Relaxed point defects in Ta3Al5Ru8 (P4/mmm)

Each is one defect in a periodic cell, named by the atoms that it adds and removes. Nearby atoms may have rearranged, and its site needn't be the most stable one. Unless it was free, the lattice is the bulk crystal's, which may come from another functional.

One Ta vacancy (Al25Ru40Ta14, net moment 1.8 μB), relaxed in r2SCAN:
79
Lattice="-4.3182 -8.6365 0 -8.6365 4.3182 0 4.3182 -4.3182 -12.1996" pbc="T T T"
Al -2.147 -10.809 -12.193
Al -4.322 -8.626 -12.191
Al -6.477 -6.48 -12.192
Al -2.163 -6.467 -12.196
Al 2.164 -6.476 -12.195
Al 0.001 -4.322 -12.195
Al -2.163 -2.129 -12.19
Al -4.313 0 -12.191
Ru 0.009 -10.793 -10.699
Ru -6.474 -8.554 -10.651
Ru -2.15 -8.635 -10.716
Ru -4.324 -6.469 -10.702
Ru 0.007 -6.493 -10.708
Ru -6.473 -4.341 -10.707
Ru -2.162 -4.31 -10.717
Ru 2.159 -4.349 -10.695
Ru -4.321 -2.164 -10.706
Ru 0.002 -2.153 -10.719
Ta -2.156 -10.798 -9.203
Al 0.035 -8.654 -9.194
Al -4.309 -8.636 -9.216
Ta -2.159 -6.478 -9.209
Al -4.346 -4.333 -9.194
Al -0.003 -4.319 -9.215
Ta -6.475 -2.205 -9.168
Ta -2.157 -2.147 -9.203
Al -4.32 -0.001 -9.216
Ru -6.474 -6.388 -9.14
Ru -8.604 -6.487 -7.658
Ru -4.341 -6.483 -7.66
Ru -6.466 -8.603 -7.642
Ru -2.143 -8.64 -7.637
Ru -0.003 -6.484 -7.641
Ru -2.175 -4.307 -7.641
Ru -4.316 -2.156 -7.64
Ru 0.002 -2.157 -7.639
Ru -6.481 -0.017 -7.635
Ta -4.311 -8.636 -6.099
Al -10.785 -6.479 -6.103
Al -2.165 -6.476 -6.102
Al -6.474 -6.445 -6.129
Ta -8.581 -4.324 -6.136
Ta -4.372 -4.321 -6.14
Ta -0.006 -4.318 -6.1
Al -6.477 -2.187 -6.116
Al -2.159 -2.149 -6.102
Ta -4.314 0.002 -6.093
Ru -2.124 -8.636 -4.585
Ru -8.627 -6.472 -4.568
Ru -4.321 -6.472 -4.57
Ru -6.476 -4.321 -4.56
Ru -2.194 -4.316 -4.587
Ru -8.633 -2.167 -4.573
Ru -4.325 -2.166 -4.572
Ru 0.002 -2.157 -4.565
Ru -6.477 -0.003 -4.565
Ru -2.155 0.007 -4.563
Al -4.311 -8.634 -2.983
Ta -6.476 -6.48 -2.993
Ta -2.158 -6.475 -3.001
Al -8.633 -4.316 -2.979
Al -4.322 -4.318 -2.98
Ta -6.478 -2.155 -2.991
Ta -2.162 -2.157 -2.999
Al -8.638 0.001 -2.988
Al -4.317 0.001 -2.981
Ta -6.47 2.162 -2.997
Ru -8.634 -6.472 -1.471
Ru -4.314 -6.476 -1.473
Ru -10.791 -4.31 -1.469
Ru -6.478 -4.317 -1.464
Ru -2.159 -4.313 -1.481
Ru -8.637 -2.152 -1.474
Ru -4.318 -2.16 -1.474
Ru -6.476 0.01 -1.476
Ru -2.158 -0.004 -1.472
Ru -8.634 2.161 -1.478
Al -4.321 -4.323 0.001
Al -8.626 0.003 0
